Relaxed surfaces of LaAuAl3 (I4mm)

Miller indices refer to the conventional cell with roughly a = 4.4 Å, c = 10.9 Å. A slab's termination, or an adsorbate's site, needn't be the most stable one. Unless it was free, the lattice is the bulk crystal's, which may come from another functional.

A (112) slab (12 Al, 4 Au and 4 La atoms), relaxed in RPBE with the first 10 atoms held:
20
Lattice="6.2447 0 0 0 6.3454 0 0 0 25.0442" pbc="T T F"
Au 3.122 1.94 10.538
Al 1.561 6.333 11.228
Al 4.684 6.333 11.228
La 0 3.271 11.291
Al 3.122 4.151 11.788
Au 0 0.404 13.256
Al 1.561 4.796 13.946
Al 4.684 4.796 13.946
La 3.122 1.735 14.009
Al 0 2.615 14.506
Au 0 3.34 8.148
Al 1.713 1.424 8.404
Al 4.532 1.424 8.404
La 3.122 4.78 8.621
Al 0 5.792 8.873
Au 3.122 5.246 16.08
La 0 0.185 16.66
Al 1.423 3.308 16.69
Al 4.822 3.308 16.69
Al 3.122 1.238 17.21

A (112) slab (12 Al, 4 Au and 4 La atoms), relaxed in RPBE with the first 10 atoms held:
20
Lattice="6.2447 0 0 0 6.3454 0 0 0 25.0442" pbc="T T F"
Au 0 3.34 6.898
Al 1.713 1.424 7.154
Al 4.532 1.424 7.154
La 3.122 4.78 7.371
Al 0 5.792 7.623
Au 3.122 1.94 9.288
La 0 3.271 10.041
Al 1.561 6.333 9.978
Al 4.684 6.333 9.978
Al 3.122 4.151 10.538
Au 0 0.269 12.029
La 3.122 1.648 12.683
Al 1.602 4.706 12.804
Al 4.643 4.706 12.804
Al 0 2.529 13.203
Au 3.122 5.184 14.917
La 0 0.129 15.417
Al 1.402 3.233 15.426
Al 4.843 3.233 15.426
Al 3.122 1.201 15.934

A (112) slab (12 Al, 4 Au and 4 La atoms), relaxed in RPBE with the first 10 atoms held:
20
Lattice="6.2447 0 0 0 6.3454 0 0 0 25.0442" pbc="T T F"
Al 3.122 1.238 6.584
La 0 0.185 7.134
Al 1.423 3.308 7.104
Al 4.822 3.308 7.104
Au 3.122 5.246 7.714
Al 0 2.615 9.288
La 3.122 1.735 9.785
Al 1.561 4.796 9.848
Al 4.684 4.796 9.848
Au 0 0.404 10.538
Al 3.122 4.265 12.004
La 0 3.286 12.552
Al 1.475 0.013 12.669
Al 4.77 0.013 12.669
Au 3.122 1.97 13.091
Al 0 5.834 15.044
La 3.122 4.796 15.187
Al 1.742 1.482 15.299
Al 4.502 1.482 15.299
Au 0 3.357 15.659

A (112) slab with O added as an adsorbate (12 Al, 4 Au, 4 La and 1 O atoms), relaxed in RPBE with the first 10 atoms held:
21
Lattice="6.2447 0 0 0 6.3454 0 0 0 25.0442" pbc="T T F"
Au 0 3.34 6.898
Al 1.713 1.424 7.154
Al 4.532 1.424 7.154
La 3.122 4.78 7.371
Al 0 5.792 7.623
Au 3.122 1.94 9.288
La 0 3.271 10.041
Al 1.561 6.333 9.978
Al 4.684 6.333 9.978
Al 3.122 4.151 10.538
Au 0.001 0.288 12.038
La 3.12 1.655 12.663
Al 1.602 4.71 12.76
Al 4.627 4.72 12.794
Al 6.226 2.55 13.208
Au 3.057 5.121 14.92
La 0.046 0.144 15.436
Al 4.79 3.263 15.394
Al 1.28 3.338 15.571
Al 3.268 1.069 16.004
O 1.64 1.734 16.398

A (112) slab with O added as an adsorbate (12 Al, 4 Au, 4 La and 1 O atoms), relaxed in RPBE with the first 10 atoms held:
21
Lattice="6.2447 0 0 0 6.3454 0 0 0 25.0442" pbc="T T F"
Al 3.122 1.238 6.584
La 0 0.185 7.134
Al 1.423 3.308 7.104
Al 4.822 3.308 7.104
Au 3.122 5.246 7.714
Al 0 2.615 9.288
La 3.122 1.735 9.785
Al 1.561 4.796 9.848
Al 4.684 4.796 9.848
Au 0 0.404 10.538
Al 3.122 4.246 12
La 0 3.251 12.515
Al 1.519 0.001 12.635
Al 4.725 0.001 12.635
Au 3.122 1.994 13.152
Al 0 5.726 14.819
La 3.122 4.843 15.249
Al 1.686 1.464 15.309
Al 4.559 1.464 15.309
Au 0 3.344 15.724
O 3.122 0.715 16.207
